Relaxed structures: Fm-3m TaN(100) on Fm-3m ScN(100)

5 cells of TaN(100) on 5 of ScN(100), with [03-1] along [01-3]; the film is strained by +2.6% and +2.6% in the plane and −0.8% along its normal. The learned potential PET-MAD placed the film on the substrate, for up to three pairs of terminations. DFT then relaxed up to 6 Å on each side of the interface, with the rest of the substrate held and the rest of the film rigid, and the same atoms of each slab alone.

The interface (80 N, 50 Sc and 30 Ta atoms), relaxed in r2SCAN+rVV10:
160
Lattice="3.1844 6.3688 0 -6.3688 3.1844 0 0 0 48" pbc="T T F"
N -3.184 3.183 7.335
N 0 3.183 7.335
N -3.184 6.367 7.335
N 0 6.367 7.335
N -3.184 9.552 7.335
Sc -1.592 1.591 7.362
Sc -4.777 4.775 7.362
Sc -1.592 4.775 7.362
Sc 1.592 4.775 7.362
Sc -1.592 7.959 7.362
N -1.594 1.591 9.52
Sc -6.366 3.185 9.536
Sc -3.182 3.185 9.536
Sc 0.003 3.185 9.536
N -4.778 4.775 9.52
N -1.594 4.775 9.52
N 1.591 4.775 9.52
Sc -3.182 6.369 9.536
Sc 0.003 6.369 9.536
N -1.594 7.96 9.52
N 0 0 11.755
Sc -1.592 1.592 11.755
N -3.184 3.184 11.755
N 0 3.184 11.755
Sc -4.777 4.777 11.755
Sc -1.592 4.777 11.755
Sc 1.592 4.777 11.755
N -3.184 6.369 11.755
N 0 6.369 11.755
Sc -1.592 7.961 11.755
Sc 0 0 14.007
N -1.592 1.592 14.007
Sc -3.184 3.184 14.007
Sc 0 3.184 14.007
N -4.777 4.777 14.007
N -1.592 4.777 14.007
N 1.592 4.777 14.007
Sc -3.184 6.369 14.007
Sc 0 6.369 14.007
N -1.592 7.961 14.007
N 0 0 16.258
Sc -1.592 1.592 16.258
N -3.184 3.184 16.258
N 0 3.184 16.258
Sc -4.777 4.777 16.258
Sc -1.592 4.777 16.258
Sc 1.592 4.777 16.258
N -3.184 6.369 16.258
N 0 6.369 16.258
Sc -1.592 7.961 16.258
Sc 0 0 18.51
N -1.592 1.592 18.51
Sc -3.184 3.184 18.51
Sc 0 3.184 18.51
N -4.777 4.777 18.51
N -1.592 4.777 18.51
N 1.592 4.777 18.51
Sc -3.184 6.369 18.51
Sc 0 6.369 18.51
N -1.592 7.961 18.51
N 0 0 20.762
Sc -1.592 1.592 20.762
N -3.184 3.184 20.762
N 0 3.184 20.762
Sc -4.777 4.777 20.762
Sc -1.592 4.777 20.762
Sc 1.592 4.777 20.762
N -3.184 6.369 20.762
N 0 6.369 20.762
Sc -1.592 7.961 20.762
N -1.592 1.591 23.02
Sc -6.368 3.184 22.986
Sc -3.184 3.184 22.985
Sc 0 3.184 22.986
N -4.776 4.776 23.019
N -1.592 4.776 23.02
N 1.592 4.776 23.018
Sc -3.185 6.368 22.986
Sc 0 6.369 22.986
N -1.592 7.961 23.02
Sc -1.593 1.592 25.218
Sc -4.776 4.777 25.22
Sc -1.591 4.776 25.218
Sc 1.592 4.775 25.215
Sc -1.593 7.961 25.218
N -6.365 3.186 25.257
N -3.184 3.184 25.266
N -0.004 3.183 25.255
N -3.183 6.366 25.256
N -0.001 6.372 25.256
Sc -3.181 3.183 27.442
Sc -3.184 6.388 27.45
Sc 0.002 6.351 27.449
Sc 3.163 6.368 27.448
N -1.59 1.588 27.546
Sc 0.017 3.184 27.45
N -4.779 4.776 27.538
N -1.59 4.777 27.54
N 1.593 4.775 27.504
N -1.596 7.96 27.541
N -6.355 3.19 29.63
N -0.006 3.173 29.614
N -3.175 6.36 29.623
N -0.003 6.383 29.611
Ta -1.596 1.619 29.734
N -3.18 3.185 29.663
Ta -4.774 4.731 29.707
Ta -1.622 4.78 29.722
Ta 1.593 4.771 29.704
Ta -1.558 7.971 29.717
Ta 0.597 2.945 31.755
Ta -3.194 3.192 31.797
Ta -0.222 5.794 31.75
Ta 2.59 6.617 31.819
Ta -2.924 6.954 31.772
N -1.327 2.281 31.899
N -5.03 4.133 31.885
N -2.232 5.03 31.887
N -0.937 7.716 31.891
N 1.604 4.769 31.955
N 1.278 2.622 33.983
N -3.181 3.194 33.982
N -0.496 5.091 33.971
N 1.932 6.955 33.972
N -2.571 7.534 33.992
Ta -1.014 2.761 34.083
Ta -5.309 3.676 34.117
Ta -2.626 5.285 34.103
Ta -0.418 7.437 34.116
Ta 1.684 4.773 34.153
Ta 1.02 2.411 36.168
N -1.231 2.714 36.249
Ta -3.438 3.048 36.168
N -5.689 3.351 36.249
N 1.317 4.624 36.249
Ta -0.89 4.958 36.168
N -3.141 5.261 36.249
Ta 1.657 6.869 36.168
N -0.594 7.172 36.249
Ta -2.801 7.506 36.168
N 1.243 2.548 38.317
N -3.215 3.185 38.317
N -0.667 5.096 38.317
N 1.88 7.006 38.317
N -2.578 7.643 38.317
Ta -0.992 2.864 38.466
Ta -5.45 3.501 38.466
Ta 1.555 4.775 38.466
Ta -2.903 5.412 38.466
Ta -0.355 7.322 38.466
Ta 1.043 2.455 40.402
Ta -3.415 3.091 40.402
Ta -0.867 5.002 40.402
Ta 1.68 6.913 40.402
Ta -2.778 7.55 40.402
N -1.17 2.78 40.719
N -5.628 3.417 40.719
N 1.378 4.691 40.719
N -3.08 5.328 40.719
N -0.533 7.239 40.719

The strained slab of Fm-3m TaN(100) alone (30 N and 30 Ta atoms), relaxed in r2SCAN+rVV10:
60
Lattice="3.1844 6.3688 0 -6.3688 3.1844 0 0 0 25.6" pbc="T T F"
N -0.645 4.899 7.197
N 1.792 6.953 7.157
N -2.56 7.61 7.213
N -5.048 5.663 7.257
N -3.255 3.083 7.457
Ta 1.599 4.753 7.541
Ta -0.885 2.722 7.55
Ta -5.555 3.454 7.573
Ta -2.843 5.378 7.569
Ta -0.407 7.082 7.554
Ta 1.072 2.324 9.506
Ta -0.792 5.078 9.497
Ta 1.958 6.953 9.462
Ta -2.512 7.406 9.48
N -1.091 2.874 9.644
Ta -3.214 3.199 9.563
N 1.528 4.647 9.585
N -0.243 7.33 9.626
N -5.407 3.229 9.655
N -3.094 5.326 9.671
N -0.579 4.83 11.674
N -4.972 5.733 11.683
N 1.728 6.903 11.651
N -2.552 7.716 11.669
Ta -0.846 2.623 11.834
N -3.244 3.103 11.772
Ta -5.569 3.595 11.806
Ta 1.68 4.724 11.845
Ta -2.746 5.434 11.841
Ta -0.502 7.049 11.811
Ta 1.074 2.407 13.881
Ta -3.384 3.044 13.881
Ta -0.836 4.955 13.881
Ta 1.711 6.866 13.881
Ta -2.747 7.502 13.881
N -1.176 2.71 13.962
N -5.634 3.347 13.962
N 1.371 4.621 13.962
N -3.087 5.258 13.962
N -0.539 7.168 13.962
N -1.25 0.634 16.029
N -3.161 3.182 16.029
N -0.613 5.092 16.029
N -5.071 5.729 16.029
N -2.524 7.64 16.029
Ta -0.938 2.86 16.178
Ta -5.396 3.497 16.178
Ta 1.609 4.771 16.178
Ta -2.849 5.408 16.178
Ta -0.301 7.319 16.178
Ta 1.098 2.451 18.114
Ta -3.36 3.088 18.114
Ta -0.813 4.998 18.114
Ta 1.734 6.909 18.114
Ta -2.724 7.546 18.114
N -1.115 2.777 18.431
N -5.573 3.414 18.431
N 1.432 4.688 18.431
N -3.026 5.324 18.431
N -0.478 7.235 18.431
